Relaxed structures: In0.25Al0.75N/Al0.0625Ga0.9375N on In0.125Ga0.875N(10−10)

Each layer is strained to the substrate's lattice, and an alloy is one quasirandom cell.

Bulk In0.25Al0.75N, strained in its (10-10) plane (12 Al, 4 In and 16 N atoms), relaxed in r2SCAN+rVV10:
32
Lattice="10.496 0 0 0 6.454 0 0 -3.227 5.5179" pbc="T T T"
N 5.874 1.499 0.845
Al 3.925 1.597 0.895
Al 9.188 1.616 0.902
N 0.578 1.742 0.854
N 0.631 4.709 0.87
Al 9.249 4.821 0.917
Al 3.88 4.857 0.914
N 5.768 4.977 0.986
N 3.387 0.014 1.708
In 1.283 0.012 1.829
Al 6.583 -0.007 1.804
N 8.574 -0.014 1.81
Al 1.292 3.217 1.819
N 3.268 3.217 1.822
In 6.553 3.24 1.847
N 8.708 3.226 1.844
N 6.114 -0.119 3.617
In 3.97 -0.018 3.718
Al 9.18 -0.028 3.688
N 0.698 3.232 3.678
Al 3.806 3.245 3.707
Al 9.28 3.234 3.677
N 0.6 -0.018 3.827
N 5.705 3.385 3.767
N 8.543 -1.653 4.589
Al 1.257 -1.615 4.618
Al 6.587 -1.642 4.598
Al 1.25 1.604 4.612
N 8.76 1.625 4.585
In 6.621 1.677 4.594
N 3.153 -1.722 4.682
N 3.176 1.722 4.663

Bulk Al0.0625Ga0.9375N, strained in its (10-10) plane (Al0.0625Ga0.9375N), relaxed in r2SCAN+rVV10:
{"group": "Cm", "cell": {"a": 10.897, "b": 6.454, "c": 10.496, "beta": 90.0}, "sites": [["Al", "2a", 0.3335, 0.5, 0.8754], ["Ga", "2a", 0.1663, 0, 0.1251], ["Ga", "2a", 0.1664, 0, 0.6249], ["Ga", "2a", 0.1665, 0.5, 0.1239], ["Ga", "2a", 0.1669, 0.5, 0.626], ["Ga", "2a", 0.3337, 0.5, 0.3749], ["Ga", "2a", 0.3339, 0, 0.8751], ["Ga", "2a", 0.334, 0, 0.3751], ["Ga", "4b", 0.0836, 0.2503, 0.3751], ["Ga", "4b", 0.0837, 0.25, 0.8751], ["Ga", "4b", 0.416, 0.251, 0.626], ["Ga", "4b", 0.4161, 0.2504, 0.1239], ["N", "2a", 0.1655, 0, 0.4371], ["N", "2a", 0.1656, 0, 0.9377], ["N", "2a", 0.1656, 0.5, 0.4381], ["N", "2a", 0.169, 0.5, 0.9356], ["N", "2a", 0.3345, 0.5, 0.6929], ["N", "2a", 0.3345, 0.5, 0.1875], ["N", "2a", 0.3346, 0, 0.6876], ["N", "2a", 0.3349, 0, 0.187], ["N", "4b", 0.0844, 0.2504, 0.187], ["N", "4b", 0.0846, 0.2499, 0.6875], ["N", "4b", 0.4136, 0.2556, 0.9355], ["N", "4b", 0.4153, 0.2503, 0.4381]]}

A superlattice of the two layers (26 Al, 30 Ga, 8 In and 64 N atoms), relaxed in r2SCAN:
128
Lattice="10.496 0 0 0 6.454 0 0 0 21.933" pbc="T T T"
N 5.844 4.977 0.847
N 5.854 1.482 0.907
Al 3.943 1.623 0.901
N 0.594 1.762 0.889
N 0.593 4.687 0.881
Al 3.942 4.833 0.886
Al 9.204 4.817 0.946
Al 9.202 1.631 0.956
N 3.392 6.453 1.644
Al 1.306 3.228 1.841
N 3.284 3.23 1.828
In 6.564 3.255 1.817
In 1.284 6.449 1.81
Al 6.607 6.428 1.777
N 8.589 6.447 1.835
N 8.708 3.227 1.885
N 6.111 6.308 3.586
N 0.707 3.235 3.691
Al 3.823 3.247 3.705
Al 9.286 3.236 3.696
N 5.722 3.382 3.748
In 3.966 6.432 3.676
Al 9.196 6.426 3.697
N 0.62 6.436 3.826
Al 1.264 1.607 4.612
N 8.765 1.622 4.584
N 3.192 1.717 4.646
In 6.622 1.655 4.571
Al 1.27 4.838 4.624
Al 6.595 4.807 4.591
N 8.551 4.805 4.59
N 3.166 4.736 4.67
N 0.642 1.489 6.389
Al 3.889 1.629 6.417
Al 9.255 1.594 6.422
N 5.88 4.726 6.356
Al 3.932 4.822 6.4
Al 9.194 4.843 6.409
N 0.589 4.962 6.377
N 5.781 1.739 6.494
N 3.387 3.239 7.212
N 8.707 0 7.329
Al 6.589 3.219 7.309
N 8.584 3.213 7.308
Al 1.303 6.444 7.327
N 3.28 6.443 7.322
In 6.554 0.006 7.384
In 1.284 3.238 7.378
Al 9.279 0.009 9.145
N 6.109 3.115 9.12
N 0.693 0.005 9.17
Al 3.82 0.018 9.198
In 3.971 3.21 9.228
Al 9.18 3.2 9.177
N 5.715 0.147 9.326
N 0.6 3.21 9.403
N 8.534 1.571 10.019
N 8.748 4.86 10.019
N 3.141 1.491 10.147
Al 1.256 1.576 10.144
Al 6.591 1.607 10.113
Al 1.251 4.868 10.139
N 3.17 4.963 10.138
In 6.616 4.879 10.161
N 0.657 1.552 11.943
Ga 3.908 1.583 11.939
N 5.913 1.632 11.9
Ga 9.178 1.598 11.898
Ga 9.239 4.848 11.923
N 0.706 4.894 11.958
Ga 3.857 4.875 11.975
N 5.817 4.845 12.111
Ga 1.295 3.212 12.819
N 3.264 3.213 12.827
N 8.527 3.229 12.796
N 8.511 6.448 12.814
Al 1.296 0.009 12.86
N 3.207 0.02 12.886
Ga 6.536 0.027 12.876
Ga 6.54 3.217 12.876
N 0.658 0.002 14.642
Ga 3.919 0.008 14.692
N 5.892 0.019 14.708
Ga 9.18 0.001 14.66
N 0.646 3.226 14.661
Ga 3.923 3.225 14.67
N 5.897 3.216 14.705
Ga 9.175 3.227 14.655
Ga 1.299 1.613 15.569
N 3.268 1.621 15.58
Ga 6.556 1.619 15.6
N 8.53 1.614 15.568
Ga 1.301 4.842 15.564
N 3.273 4.838 15.571
Ga 6.55 4.842 15.577
N 8.526 4.841 15.565
N 0.673 1.646 17.422
Ga 3.918 1.621 17.415
N 5.893 1.621 17.422
Ga 9.195 1.618 17.411
N 0.673 4.808 17.419
Ga 3.92 4.837 17.411
N 5.895 4.838 17.411
Ga 9.192 4.837 17.409
Ga 1.303 0 18.306
N 3.273 0.001 18.309
Ga 6.561 0.003 18.287
N 8.54 0.001 18.316
Al 1.305 3.228 18.279
N 3.222 3.229 18.298
Ga 6.559 3.228 18.308
N 8.525 3.227 18.313
N 0.669 3.225 20.047
N 5.905 0.007 20.099
Ga 3.926 3.228 20.122
N 5.905 3.224 20.143
N 0.662 0.002 20.156
Ga 3.928 0.001 20.15
Ga 9.185 0.002 20.171
Ga 9.192 3.225 20.154
Ga 1.313 1.649 21.014
Ga 6.559 1.594 21.023
Ga 1.31 4.805 21.007
N 3.285 4.826 21.049
Ga 6.563 4.862 20.996
N 3.293 1.631 21.057
N 8.54 1.62 21.103
N 8.542 4.833 21.095
